Relaxed point defects in OsMg15Cl26Br6 (C2/m)

Each is one defect in a periodic cell, named by the atoms that it adds and removes. Nearby atoms may have rearranged, and its site needn't be the most stable one. Unless it was free, the lattice is the bulk crystal's, which may come from another functional.

One Cl vacancy (Br6Cl25Mg15Os, charge -1), loosely relaxed in r2SCAN+rVV10:
47
Lattice="8.4236 0 -5.9422 -4.2142 -7.3025 -5.9446 -4.2142 7.3025 -5.9446" pbc="T T T"
Cl 3.113 -1.785 -13.285
Cl -6.28 0.001 -13.263
Cl 3.112 1.785 -13.286
Cl -0.039 -3.628 -13.25
Cl -3.159 -1.819 -13.219
Cl -0.043 0.001 -13.214
Cl -3.158 1.821 -13.219
Cl -0.036 3.633 -13.246
Mg -2.04 -3.674 -11.872
Mg 0.986 -1.886 -11.926
Mg -2.136 0.001 -11.863
Mg 0.987 1.886 -11.925
Mg -2.04 3.675 -11.87
Mg 1.418 -5.819 -11.62
Mg 1.416 5.811 -11.629
Cl 2.097 -3.643 -10.561
Cl 2.099 3.642 -10.56
Cl -1.086 -1.836 -10.5
Cl -4.246 0.002 -10.512
Cl -1.085 1.837 -10.5
Br 5.005 -5.562 -10.447
Br 2.08 0 -10.367
Br 5.006 5.562 -10.447
Br -2.077 -0.001 -7.504
Cl -2.078 -3.651 -7.311
Cl 1.103 -1.832 -7.254
Cl 1.102 1.832 -7.254
Cl -2.077 3.652 -7.311
Cl 4.22 -0.001 -7.236
Mg -1.115 -5.527 -5.976
Mg -4.252 -3.617 -6.032
Mg -4.226 0 -5.971
Mg -4.25 3.616 -6.032
Mg -1.114 5.528 -5.976
Mg -1.008 -1.857 -5.936
Mg 2.203 0.001 -5.875
Os 7.949 -0.001 -5.939
Mg -1.008 1.857 -5.936
Cl -3.155 -1.823 -4.65
Cl -0.009 -3.691 -4.593
Cl 0.027 0 -4.609
Cl -3.155 1.822 -4.65
Cl -0.007 3.691 -4.593
Cl 3.258 -1.807 -4.53
Cl 3.261 1.807 -4.53
Br -1.039 -1.838 -1.655
Br -1.042 1.837 -1.652

One Br vacancy (Br5Cl26Mg15Os, charge -1), loosely relaxed in r2SCAN+rVV10:
47
Lattice="8.4236 0 -5.9422 -4.2142 -7.3025 -5.9446 -4.2142 7.3025 -5.9446" pbc="T T T"
Cl -0.031 -3.637 -13.292
Cl -3.129 -1.816 -13.314
Cl -3.119 1.824 -13.27
Cl 3.103 -1.778 -13.25
Cl 0.015 0.042 -13.228
Cl 3.13 1.824 -13.195
Cl -0.006 3.675 -13.208
Mg 1.075 -1.839 -11.937
Mg 4.186 -0.093 -11.886
Mg -2.119 0.054 -11.947
Mg 1.035 1.88 -11.864
Mg -2.163 3.593 -11.884
Mg -5.74 1.653 -11.681
Mg 4.333 -4.183 -11.598
Cl 2.307 -7.126 -10.625
Cl 2.087 -3.674 -10.555
Cl -1.065 -1.818 -10.583
Cl -4.199 -0.007 -10.581
Cl -1.065 1.847 -10.502
Cl 2.115 3.707 -10.496
Br -7.341 -1.567 -10.435
Br 2.086 0.008 -10.303
Br -2.104 -0.035 -7.469
Cl -2.108 7.285 -7.443
Cl -2.094 -3.698 -7.267
Cl 1.059 -1.863 -7.256
Cl 4.181 -0.004 -7.281
Cl 1.068 1.827 -7.296
Cl -2.087 3.647 -7.31
Mg -1.031 5.528 -6.056
Os -3.999 -6.929 -5.977
Mg 5.278 1.847 -6.001
Mg 2.11 3.664 -5.962
Mg -1.075 -1.948 -5.906
Mg 5.325 -1.758 -5.914
Mg 2.1 -0.017 -5.914
Mg -1.034 1.839 -5.937
Mg -4.203 3.693 -5.941
Cl -0.053 -3.749 -4.554
Cl -3.176 -1.943 -4.576
Cl 3.189 -1.819 -4.57
Cl -0.013 -0.025 -4.609
Cl -3.152 1.83 -4.616
Cl 3.169 1.836 -4.609
Cl 0.013 3.69 -4.635
Br -1.056 1.848 -1.664
Br -1.039 -1.823 -1.525

One Mg vacancy (Br6Cl26Mg14Os, charge -2), loosely relaxed in r2SCAN+rVV10:
47
Lattice="8.4236 0 -5.9422 -4.2142 -7.3025 -5.9446 -4.2142 7.3025 -5.9446" pbc="T T T"
Br 1.006 -1.795 -16.346
Br 1.025 1.776 -16.342
Cl -3.245 1.644 -13.367
Cl 0.003 -3.671 -13.255
Cl 0.016 -0.044 -13.257
Cl 0.113 3.671 -13.316
Cl -3.139 -1.859 -13.247
Cl 3.134 -1.833 -13.24
Cl -6.38 0.008 -13.175
Cl 3.134 1.788 -13.22
Mg -5.236 -1.804 -11.934
Mg 1.017 -1.849 -11.874
Mg -2.108 0.115 -11.909
Mg -5.123 1.876 -11.911
Mg 0.898 1.918 -11.899
Mg 4.187 3.595 -11.907
Cl -1.077 -1.857 -10.556
Cl 2.093 -3.668 -10.536
Cl -4.199 -0.049 -10.525
Cl -1.034 1.733 -10.511
Cl 2.117 3.652 -10.516
Br 2.107 -0.005 -10.361
Br -2.105 0.001 -7.474
Cl -2.114 -3.656 -7.321
Cl 1.038 -1.738 -7.325
Cl 4.2 0.043 -7.312
Cl 1.074 1.852 -7.28
Cl -2.095 3.664 -7.302
Mg -1.02 1.847 -5.96
Os -4.213 -7.286 -5.949
Mg -4.183 -3.612 -5.927
Mg -0.894 -1.923 -5.937
Mg 5.122 -1.886 -5.929
Mg 2.111 -0.118 -5.928
Mg -4.211 -0.001 -5.945
Mg 5.24 1.792 -5.898
Mg 2.108 3.647 -5.945
Cl 6.383 -0.026 -4.66
Cl -3.135 -1.797 -4.619
Cl -0.013 0.042 -4.582
Cl -3.13 1.824 -4.587
Cl 3.143 1.852 -4.586
Cl 0.003 3.66 -4.576
Cl -0.113 -3.682 -4.526
Cl 3.244 -1.652 -4.474
Br -1.012 -1.785 -1.477
Br -1.015 1.791 -1.504

One Os vacancy (Br6Cl26Mg15, charge -2), loosely relaxed in r2SCAN+rVV10:
47
Lattice="8.4236 0 -5.9422 -4.2142 -7.3025 -5.9446 -4.2142 7.3025 -5.9446" pbc="T T T"
Br 3.112 -5.411 -13.421
Cl -3.129 -1.847 -13.25
Cl -6.133 0.002 -13.33
Cl -0.046 -3.661 -13.226
Cl 3.142 -1.791 -13.211
Cl -0.004 0.002 -13.221
Cl -3.128 1.848 -13.249
Cl 3.144 1.792 -13.21
Cl -0.047 3.663 -13.224
Mg 1.032 -1.87 -11.908
Mg -5.332 -1.754 -11.922
Mg -2.126 0 -11.921
Mg -5.332 1.757 -11.921
Mg 1.033 1.874 -11.908
Mg 4.208 3.722 -11.887
Cl 2.064 -3.637 -10.51
Cl -1.065 -1.825 -10.533
Cl -4.149 0.001 -10.523
Cl -1.064 1.827 -10.534
Cl 2.064 3.639 -10.506
Br -7.333 -1.886 -10.352
Br -7.333 1.889 -10.352
Br 2.073 0.002 -10.328
Br 7.327 -1.887 -7.48
Br -2.078 0.002 -7.501
Cl -2.068 -3.637 -7.326
Cl 1.059 -1.823 -7.298
Cl 4.143 -0.001 -7.31
Cl 1.059 1.826 -7.298
Cl -2.07 3.639 -7.324
Mg -4.212 -3.717 -5.944
Mg 2.104 -3.65 -5.943
Mg -1.038 -1.873 -5.923
Mg 5.327 -1.753 -5.911
Mg -4.216 0 -5.945
Mg 2.121 0.002 -5.91
Mg 5.324 1.755 -5.912
Mg -1.037 1.875 -5.923
Mg 2.105 3.651 -5.944
Cl 0.041 -3.662 -4.606
Cl -3.148 -1.79 -4.62
Cl 3.125 -1.846 -4.582
Cl -0.002 0 -4.612
Cl -3.15 1.792 -4.623
Cl 3.123 1.849 -4.58
Cl 0.042 3.664 -4.607
Cl 6.127 0.002 -4.502

One interstitial Cl atom (Br6Cl27Mg15Os, charge +1), loosely relaxed in r2SCAN+rVV10:
49
Lattice="8.4236 0 -5.9422 -4.2142 -7.3025 -5.9446 -4.2142 7.3025 -5.9446" pbc="T T T"
Cl 3.016 1.895 -13.353
Cl 0.015 -3.625 -13.276
Cl -3.115 -1.784 -13.338
Cl 3.083 -1.712 -13.322
Cl -3.112 1.873 -13.284
Cl -6.399 0.022 -13.219
Cl -0.023 0.063 -13.206
Cl -0.106 3.753 -13.055
Mg -5.125 1.839 -11.966
Mg -2.097 -3.617 -11.934
Mg 4.168 -3.305 -11.873
Mg 0.988 -1.789 -11.886
Mg -2.091 0.024 -11.903
Mg 0.995 -5.413 -11.844
Mg 0.96 1.91 -11.787
Mg -2.138 3.725 -11.766
Mg 0.975 5.535 -11.756
Cl -1.085 -1.825 -10.55
Cl -4.158 -0.045 -10.605
Cl 2.068 -3.579 -10.548
Cl -1.124 1.856 -10.478
Cl 2.123 3.709 -10.548
Br 5.189 5.336 -10.48
Br 2.11 0.063 -10.371
Br -7.189 1.028 -10.222
Cl 5.295 -3.961 -9.838
Br -2.087 0.057 -7.616
Cl -2.093 3.703 -7.431
Br -5.152 -5.469 -7.35
Cl 1.081 -1.8 -7.274
Cl 1.111 1.88 -7.348
Cl -2.14 -3.643 -7.187
Cl 4.227 0.041 -7.244
Mg -4.258 0.177 -6.122
Mg -1.019 1.893 -6.058
Mg -4.244 3.58 -6.112
Mg -0.98 5.451 -6.082
Mg -1.009 -1.738 -5.974
Mg 2.107 0.062 -5.939
Os -4.213 7.287 -5.946
Cl -3.105 -1.335 -4.667
Cl -3.145 1.919 -4.716
Cl 0.003 3.683 -4.65
Cl 0.005 -3.626 -4.574
Cl 6.419 0.038 -4.603
Cl 0.006 0.1 -4.633
Cl 3.153 1.886 -4.554
Cl 3.12 -1.704 -4.468
Br -1.04 -1.717 -1.551

One interstitial Cl atom (Br6Cl27Mg15Os, charge -1), loosely relaxed in r2SCAN+rVV10:
49
Lattice="8.4236 0 -5.9422 -4.2142 -7.3025 -5.9446 -4.2142 7.3025 -5.9446" pbc="T T T"
Cl -1.572 0.032 -16.537
Cl -3.11 -1.785 -13.396
Cl 0.084 0.036 -13.294
Cl 0.077 -3.675 -13.214
Cl 3.154 -1.783 -13.207
Cl 3.156 1.849 -13.207
Cl 0.077 3.745 -13.212
Os -8.18 0.034 -11.976
Mg -2.06 0.037 -12.021
Mg 1.033 -1.835 -11.886
Mg 1.034 1.906 -11.886
Mg 0.93 -5.559 -11.424
Mg 0.932 5.631 -11.42
Cl -4.169 0.032 -10.706
Cl -1.08 -1.705 -10.627
Cl -1.079 1.776 -10.624
Cl 2.115 -3.613 -10.451
Cl 2.118 3.682 -10.451
Cl -1.372 -4.917 -10.45
Br -7.272 -1.77 -10.423
Br -7.275 1.839 -10.422
Cl -1.366 4.992 -10.446
Br 2.117 0.036 -10.326
Cl -2.031 -7.265 -7.474
Br -2.095 0.032 -7.492
Br -5.203 -5.497 -7.376
Cl 1.103 -5.443 -7.444
Cl -2.117 -3.591 -7.35
Cl -2.117 3.657 -7.356
Cl 1.073 -1.76 -7.28
Cl 1.072 1.827 -7.282
Cl 4.147 0.034 -7.027
Mg 2.064 -3.704 -6.151
Mg 2.06 3.776 -6.16
Mg -1.04 -5.465 -6.117
Mg -1.042 5.535 -6.127
Mg -0.985 -1.837 -5.964
Mg -0.986 1.902 -5.969
Mg -4.198 -3.595 -5.937
Mg -4.188 0.035 -5.918
Mg -4.195 3.665 -5.937
Mg 2.268 0.038 -5.405
Cl -0.047 -3.724 -4.683
Cl -0.05 3.794 -4.692
Cl -3.108 -1.782 -4.592
Cl -3.105 1.852 -4.593
Cl -0.02 0.034 -4.543
Cl 4.237 0.041 -3.801
Br -0.987 -1.736 -1.434

One interstitial Br atom (Br7Cl26Mg15Os, charge +1), loosely relaxed in r2SCAN+rVV10:
49
Lattice="8.4236 0 -5.9422 -4.2142 -7.3025 -5.9446 -4.2142 7.3025 -5.9446" pbc="T T T"
Br 0.963 -1.74 -16.263
Cl -3.082 1.794 -13.391
Cl -3.206 -1.814 -13.32
Cl 3.095 -1.762 -13.256
Cl 0.066 3.566 -13.345
Cl 0.03 0.006 -13.221
Cl -6.484 0.059 -13.049
Cl 3.215 1.744 -12.932
Mg 4.092 -3.52 -11.97
Mg -5.023 1.845 -11.985
Mg 0.962 -1.858 -11.928
Mg -5.227 -1.845 -11.88
Mg -2.071 -0.04 -11.943
Mg 4.24 -0.033 -11.705
Mg 1.045 1.799 -11.738
Mg 4.227 3.568 -11.701
Cl 1.917 -3.672 -10.616
Cl -1.118 -1.875 -10.576
Cl -4.116 -0.028 -10.601
Cl -1.097 1.842 -10.584
Cl 2.039 3.697 -10.503
Br 4.303 -5.668 -10.252
Br 2.044 -0.092 -10.261
Br -6.114 2.492 -9.755
Br -2.14 -0.008 -7.463
Br -5.205 5.458 -7.485
Cl 1.061 -1.851 -7.426
Cl 4.157 -0.032 -7.426
Cl 1.011 1.853 -7.35
Cl 4.128 3.651 -7.402
Cl -2.114 -3.729 -7.206
Cl -2.144 3.677 -7.224
Mg 2.226 -3.636 -6.13
Mg 5.179 -1.897 -6.072
Mg 2.073 -0.018 -6.056
Mg 5.101 1.805 -6.063
Mg -0.992 -1.827 -5.989
Mg 2.058 3.644 -6.007
Os 8.284 -0.047 -5.913
Mg -1.033 1.847 -5.931
Cl 0.367 -3.452 -4.654
Cl 3.183 -1.814 -4.693
Cl 6.16 -0.15 -4.728
Cl -3.158 -1.857 -4.58
Cl 0.024 -0.005 -4.637
Cl 3.101 1.787 -4.648
Cl 0.014 3.664 -4.568
Cl -3.058 1.799 -4.455
Br -1.061 1.741 -1.526

One interstitial Br atom (Br7Cl26Mg15Os, charge -1), loosely relaxed in r2SCAN+rVV10:
49
Lattice="8.4236 0 -5.9422 -4.2142 -7.3025 -5.9446 -4.2142 7.3025 -5.9446" pbc="T T T"
Cl -1.597 0.083 -16.561
Cl -3.16 -1.767 -13.377
Br 3.179 -5.442 -13.328
Cl 0.015 0.078 -13.305
Cl 0.009 -3.65 -13.187
Cl 3.082 -1.735 -13.207
Cl 3.089 1.898 -13.219
Mg -2.13 0.082 -12.031
Mg 4.153 -3.542 -11.854
Mg 0.968 -1.79 -11.887
Mg 4.163 0.083 -11.864
Mg 0.969 1.948 -11.901
Mg 4.17 3.708 -11.891
Mg 0.907 -5.551 -11.411
Mg 0.875 5.655 -11.433
Cl -4.235 0.075 -10.713
Cl -1.137 -1.633 -10.622
Cl -1.146 1.825 -10.64
Cl 2.053 3.722 -10.461
Cl -1.481 5.027 -10.457
Cl 2.06 -3.565 -10.445
Br -7.334 -1.724 -10.434
Br 2.045 0.087 -10.331
Br -1.445 -4.893 -10.248
Cl -2.067 -7.23 -7.501
Cl 1.029 -5.405 -7.461
Br -2.165 0.076 -7.49
Br 7.392 -1.689 -7.39
Cl -2.175 3.691 -7.366
Cl -2.199 -3.517 -7.306
Cl 4.221 -3.507 -7.271
Cl 0.992 -1.71 -7.282
Cl 1.022 1.852 -7.253
Cl 4.093 0.07 -7.029
Mg 1.982 -3.672 -6.165
Os -4 -7.218 -6.051
Mg -1.116 -5.429 -6.122
Mg 2 3.815 -6.131
Mg -1.106 5.576 -6.138
Mg -1.059 1.94 -5.962
Mg -1.067 -1.787 -5.936
Mg 2.172 0.012 -5.459
Cl -0.123 -3.693 -4.687
Cl -0.149 3.843 -4.69
Cl -3.191 -1.721 -4.572
Cl -3.181 1.898 -4.595
Br -3.12 -5.421 -4.472
Cl -0.108 0.063 -4.539
Cl 4.251 -0.03 -3.809

One interstitial Os atom (Br6Cl26Mg15Os2, charge +2), loosely relaxed in r2SCAN+rVV10:
49
Lattice="8.4236 0 -5.9422 -4.2142 -7.3025 -5.9446 -4.2142 7.3025 -5.9446" pbc="T T T"
Os 0.004 0.002 -17.81
Br 1.017 -1.771 -16.278
Br 1.016 1.775 -16.279
Cl -3.166 -1.83 -13.271
Cl -3.167 1.834 -13.272
Cl 0.015 -3.711 -13.23
Cl 3.154 -1.91 -13.217
Cl -6.377 0.001 -13.17
Cl 0.006 0.002 -13.227
Cl 3.154 1.916 -13.216
Cl 0.014 3.715 -13.231
Mg -2.111 -3.634 -11.905
Mg -5.223 -1.8 -11.882
Mg 0.998 -1.849 -11.885
Mg -2.101 0.003 -11.897
Mg -5.224 1.805 -11.884
Mg 0.997 1.853 -11.885
Mg 1.028 -5.453 -11.764
Mg 4.217 -3.612 -11.765
Mg 4.217 3.618 -11.765
Mg 1.027 5.457 -11.765
Cl 2.121 -3.67 -10.498
Cl -1.073 -1.866 -10.53
Cl -4.178 0.003 -10.528
Cl -1.073 1.871 -10.528
Cl 2.12 3.675 -10.5
Br 2.135 0.003 -10.368
Br -2.117 0.003 -7.544
Cl 4.397 0.002 -7.442
Cl -2.195 -3.689 -7.269
Cl 1.097 -1.787 -7.324
Cl 1.097 1.791 -7.325
Cl -2.195 3.695 -7.269
Mg -1.02 -1.897 -6.096
Mg -4.291 0.003 -6.108
Mg -1.02 1.903 -6.097
Mg 2.103 -3.666 -5.96
Mg 2.109 0.003 -5.991
Cl -0.007 -3.603 -4.618
Cl 3.121 -1.743 -4.602
Cl 6.381 0.001 -4.614
Cl 3.122 1.747 -4.601
Cl -0.006 3.607 -4.618
Cl -3.087 -1.695 -4.537
Cl -0.203 0.003 -4.549
Cl -3.086 1.699 -4.536
Os -2.141 0.002 -3.069
Br -1.023 -1.669 -1.562
Br -1.024 1.674 -1.562

One interstitial Os atom (Br6Cl26Mg15Os2, charge +1, atomic moments summing to 0.9 μB), loosely relaxed in r2SCAN+rVV10:
49
Lattice="8.4236 0 -5.9422 -4.2142 -7.3025 -5.9446 -4.2142 7.3025 -5.9446" pbc="T T T"
Os 0.031 0.002 -17.778
Br 1.019 -1.813 -16.29
Br 1.055 1.782 -16.262
Cl -3.16 -1.836 -13.26
Cl 3.101 -1.849 -13.263
Cl -3.152 1.829 -13.26
Cl -0.006 -3.701 -13.238
Cl -6.363 -0.005 -13.169
Cl -0.005 0.003 -13.217
Cl 3.15 1.876 -13.22
Cl 0.001 3.714 -13.235
Mg 4.209 -3.633 -11.858
Mg 1.013 -1.858 -11.887
Mg -5.23 -1.807 -11.875
Mg -2.1 0.002 -11.888
Mg -5.232 1.814 -11.881
Mg 1.011 1.861 -11.893
Mg 1.067 -5.445 -11.797
Mg 4.212 3.624 -11.835
Mg 1.039 5.486 -11.806
Cl 2.084 -3.643 -10.489
Cl -1.075 -1.86 -10.531
Cl -4.167 -0.001 -10.525
Cl -1.067 1.872 -10.529
Cl 2.113 3.684 -10.526
Br 2.11 0.009 -10.349
Br -2.122 -0.001 -7.526
Br -5.164 -5.51 -7.386
Cl 4.377 0.023 -7.423
Cl -2.09 -3.704 -7.327
Cl 1.075 -1.791 -7.301
Cl 1.074 1.801 -7.307
Cl -2.153 3.687 -7.288
Mg 2.102 -3.653 -5.956
Mg -1.065 -1.901 -6.032
Mg -4.269 -0.033 -6.032
Mg 2.118 0.004 -6.001
Mg -1.047 1.881 -6.033
Mg 2.109 3.655 -5.949
Cl -3.18 -1.862 -4.656
Cl 0.013 -3.618 -4.596
Cl 3.134 -1.747 -4.603
Cl -0.21 -0.003 -4.551
Cl 6.388 0.009 -4.605
Cl -3.12 1.736 -4.559
Cl 3.138 1.751 -4.607
Cl 0.006 3.615 -4.604
Os -2.18 0.001 -3.093
Br -1.026 -1.632 -1.54

Cl in place of one Mg atom (Br6Cl27Mg14Os, charge +1), loosely relaxed in r2SCAN+rVV10:
48
Lattice="8.4236 0 -5.9422 -4.2142 -7.3025 -5.9446 -4.2142 7.3025 -5.9446" pbc="T T T"
Br 0.977 1.449 -16.272
Cl 2.893 -1.376 -13.531
Cl 0.034 -3.693 -13.311
Cl -3.15 -1.827 -13.283
Cl -0.145 0.097 -13.285
Cl -3.257 1.841 -13.257
Cl 3.085 1.857 -13.253
Cl -0.082 3.653 -13.256
Cl -6.386 -0.055 -13.166
Mg 1.03 -1.737 -12.088
Mg 4.196 -0.066 -11.89
Mg -2.134 -0.003 -11.878
Mg 0.983 1.849 -11.877
Mg 4.199 3.459 -11.877
Mg 0.946 5.409 -11.858
Os 4.204 7.21 -11.883
Mg -5.22 1.776 -11.818
Mg -2.163 3.648 -11.85
Cl 2.272 -3.626 -10.72
Cl -1.001 -1.866 -10.602
Cl -4.197 -0.058 -10.527
Cl -1.129 1.842 -10.523
Cl 2.054 3.654 -10.525
Br 2.053 -0.008 -10.357
Br 5.173 5.387 -10.398
Br -2.077 -0.012 -7.472
Br -5.199 5.387 -7.42
Cl 4.185 -0.049 -7.293
Cl 1.105 1.839 -7.3
Cl -2.081 3.651 -7.291
Cl -2.254 -3.639 -7.166
Cl 0.985 -1.861 -7.226
Cl -4.197 -3.537 -5.994
Mg 5.204 1.79 -5.999
Mg 2.142 3.646 -5.976
Mg -0.968 5.402 -5.955
Mg 2.114 0 -5.944
Mg -1.008 1.846 -5.948
Mg -1.049 -1.737 -5.748
Cl 6.371 -0.043 -4.657
Cl -3.109 1.842 -4.572
Cl 3.235 1.844 -4.566
Cl 0.06 3.644 -4.563
Cl -0.062 -3.691 -4.522
Cl 3.123 -1.822 -4.536
Cl 0.114 0.091 -4.54
Cl -2.932 -1.411 -4.315
Br -0.981 1.444 -1.55

Cl in place of one Mg atom (Br6Cl27Mg14Os, charge +3), relaxed in r2SCAN+rVV10:
48
Lattice="8.4236 0 -5.9422 -4.2142 -7.3025 -5.9446 -4.2142 7.3025 -5.9446" pbc="T T T"
Br 1.069 1.402 -16.255
Cl 2.905 -1.464 -13.506
Cl 0.063 -3.682 -13.281
Cl -3.129 -1.828 -13.31
Cl -0.124 0.094 -13.311
Cl 3.063 1.849 -13.29
Cl -0.061 3.66 -13.281
Cl -6.431 -0.082 -13.191
Mg 0.983 -1.706 -12.048
Cl 4.175 -3.557 -11.857
Mg -2.126 0.004 -11.898
Mg 4.165 -0.012 -11.938
Mg -5.131 1.848 -11.883
Mg 0.965 1.849 -11.874
Mg 4.19 3.406 -11.879
Mg 0.872 5.373 -11.833
Cl 2.28 -3.639 -10.616
Cl -1.033 -1.848 -10.587
Cl -4.263 -0.042 -10.577
Cl 2.074 3.682 -10.551
Cl -1.142 1.846 -10.538
Br 2.062 -0.002 -10.362
Br 5.132 5.402 -10.403
Br -2.098 -0.019 -7.49
Cl 0.994 -5.451 -7.367
Br -5.149 5.463 -7.446
Cl 4.272 -0.03 -7.254
Cl 1.109 1.827 -7.273
Cl -2.115 3.66 -7.275
Cl -2.295 -3.664 -7.171
Cl 1.021 -1.838 -7.245
Mg -1.013 1.831 -5.951
Mg 2.129 3.649 -5.957
Mg -0.895 5.355 -5.986
Mg 2.062 -3.643 -5.918
Mg 2.099 0.002 -5.92
Mg 5.119 1.836 -5.937
Os -4.184 7.213 -5.945
Mg -1.021 -1.742 -5.827
Cl 6.47 -0.023 -4.664
Cl -3.118 1.784 -4.563
Cl -0.068 -3.662 -4.537
Cl 3.107 -1.809 -4.511
Cl 0.043 0.061 -4.507
Cl 3.197 1.837 -4.511
Cl 0.031 3.637 -4.545
Cl -3.03 -1.569 -4.406
Br -0.841 1.576 -1.474

Cl in place of one Mg atom (Br6Cl27Mg14Os, charge -1), loosely relaxed in r2SCAN+rVV10:
48
Lattice="8.4236 0 -5.9422 -4.2142 -7.3025 -5.9446 -4.2142 7.3025 -5.9446" pbc="T T T"
Br 1.055 -1.796 -16.256
Cl 2.929 -1.184 -13.365
Cl -3.14 -1.808 -13.268
Cl -0.028 -3.666 -13.231
Cl -6.356 -0.048 -13.194
Cl -3.095 1.794 -13.227
Cl 0.015 3.669 -13.182
Cl -0.045 0.055 -13.15
Cl 3.165 1.922 -13.112
Mg -2.074 -3.64 -11.88
Mg -5.194 -1.82 -11.892
Os -8.377 -0.046 -11.864
Mg -2.109 3.652 -11.868
Mg 1.032 -5.405 -11.75
Mg 1.118 -1.866 -11.825
Mg -2.096 0.019 -11.838
Mg 1.044 1.855 -11.808
Mg 1.034 5.47 -11.796
Mg 4.277 -0.037 -11.748
Mg 4.247 3.57 -11.735
Cl -4.195 0.011 -10.552
Cl -1.084 -1.819 -10.531
Cl -1.062 1.882 -10.465
Cl 1.902 -3.655 -10.409
Cl 2.094 3.69 -10.414
Br 2.102 0.044 -10.227
Cl -5.104 -3.714 -7.485
Cl -1.774 -3.691 -7.456
Br -2.088 0.043 -7.493
Br -5.195 5.368 -7.369
Cl 1.132 -1.823 -7.259
Cl 1.105 1.846 -7.298
Cl 4.228 -0.002 -7.212
Cl -2.083 3.668 -7.24
Mg -1.054 -5.409 -5.984
Mg -1.109 -1.934 -5.984
Mg -0.986 1.831 -5.957
Mg 2.116 -0.012 -5.922
Cl -3.066 -1.771 -4.587
Cl 0.023 -0.022 -4.634
Cl 6.434 0.006 -4.604
Cl 0.064 3.653 -4.624
Br -3.192 -5.535 -4.511
Cl 0.051 -3.661 -4.543
Cl 3.174 -1.815 -4.506
Cl -3.051 1.829 -4.496
Cl 3.113 1.79 -4.541
Br -1.024 1.262 -1.613

Cl in place of one Mg atom (Br6Cl27Mg14Os, charge -3), loosely relaxed in r2SCAN+rVV10:
48
Lattice="8.4236 0 -5.9422 -4.2142 -7.3025 -5.9446 -4.2142 7.3025 -5.9446" pbc="T T T"
Br 1.006 -1.811 -16.328
Br 0.944 1.709 -16.342
Cl -3.45 1.049 -13.729
Cl 0.034 -0.081 -13.308
Cl 0.165 3.669 -13.331
Cl 0.022 -3.671 -13.238
Cl 3.14 -1.867 -13.248
Cl 3.126 1.781 -13.195
Cl -6.435 0.019 -13.112
Mg -2.098 0.071 -12.022
Mg -5.236 -1.771 -11.944
Mg 1.046 -1.848 -11.874
Mg 0.927 1.903 -11.927
Mg -4.848 2.015 -11.872
Mg 4.172 3.612 -11.915
Os 4.18 7.29 -11.852
Mg 1.061 -5.487 -11.823
Mg -2.101 -3.659 -11.828
Cl -1.064 -1.867 -10.567
Cl -4.14 -0.018 -10.55
Cl 2.083 -3.659 -10.505
Cl 5.135 -1.696 -10.484
Cl -0.929 1.538 -10.497
Cl 2.094 3.662 -10.511
Br 2.126 0.032 -10.416
Cl 0.954 -1.238 -7.613
Br -2.175 0.071 -7.474
Br -5.185 -5.473 -7.397
Br 7.376 -1.742 -7.38
Cl 4.24 0.104 -7.337
Cl 1.077 1.95 -7.268
Cl -2.107 3.689 -7.289
Cl 1.078 5.288 -7.289
Cl -2.012 -3.6 -7.226
Cl 1.293 -3.84 -6.088
Mg -4.193 -0.002 -5.956
Mg 2.145 0.001 -5.992
Mg -1.036 1.815 -5.972
Mg 5.121 -1.868 -5.95
Mg -4.095 -3.558 -5.829
Mg -0.396 -2.191 -5.848
Cl 6.345 -0.036 -4.656
Cl 0.029 -0.011 -4.597
Cl -3.126 1.868 -4.576
Cl 3.142 1.872 -4.576
Cl 3.234 -1.569 -4.524
Cl -0.032 3.652 -4.545
Cl -0.801 -3.655 -3.987

Cl in place of one Mg atom (Br6Cl27Mg14Os, charge +2, atomic moments summing to 1 μB), loosely relaxed in r2SCAN+rVV10:
48
Lattice="8.4236 0 -5.9422 -4.2142 -7.3025 -5.9446 -4.2142 7.3025 -5.9446" pbc="T T T"
Br 1.053 1.38 -16.173
Cl 2.88 -1.395 -13.54
Cl 0.051 -3.688 -13.291
Cl -3.146 -1.833 -13.292
Cl -0.156 0.106 -13.289
Cl -3.249 1.849 -13.283
Cl 3.068 1.9 -13.29
Cl -0.071 3.665 -13.275
Cl -6.423 -0.08 -13.156
Mg 1.012 -1.705 -12.089
Cl 4.217 -3.548 -11.858
Mg -2.132 -0.003 -11.879
Mg 0.974 1.855 -11.878
Mg 4.208 3.444 -11.88
Mg -5.172 1.808 -11.834
Mg 0.901 5.386 -11.843
Os 4.228 7.218 -11.847
Cl 2.292 -3.619 -10.648
Cl -1.006 -1.86 -10.596
Cl -4.211 -0.051 -10.555
Cl -1.136 1.853 -10.529
Cl 2.068 3.675 -10.547
Br 2.063 0.007 -10.372
Br 5.179 5.373 -10.396
Br -2.088 -0.024 -7.494
Br -5.174 5.483 -7.441
Cl 4.229 -0.041 -7.265
Cl 1.113 1.829 -7.287
Cl -2.09 3.648 -7.288
Cl -2.265 -3.678 -7.171
Cl 1.018 -1.854 -7.249
Mg -4.276 -0.02 -6.037
Mg -1.01 1.833 -5.963
Mg 5.17 1.821 -5.971
Mg 2.137 3.65 -5.966
Mg 2.056 -3.651 -5.913
Mg 2.101 0 -5.932
Mg -0.929 5.36 -5.948
Mg -1.029 -1.75 -5.828
Cl 6.426 -0.041 -4.639
Cl -3.12 1.781 -4.584
Cl -0.074 -3.668 -4.53
Cl 3.114 -1.814 -4.521
Cl 0.056 0.056 -4.537
Cl 3.227 1.836 -4.541
Cl 0.054 3.621 -4.548
Cl -3.034 -1.547 -4.417
Br -0.937 1.57 -1.486
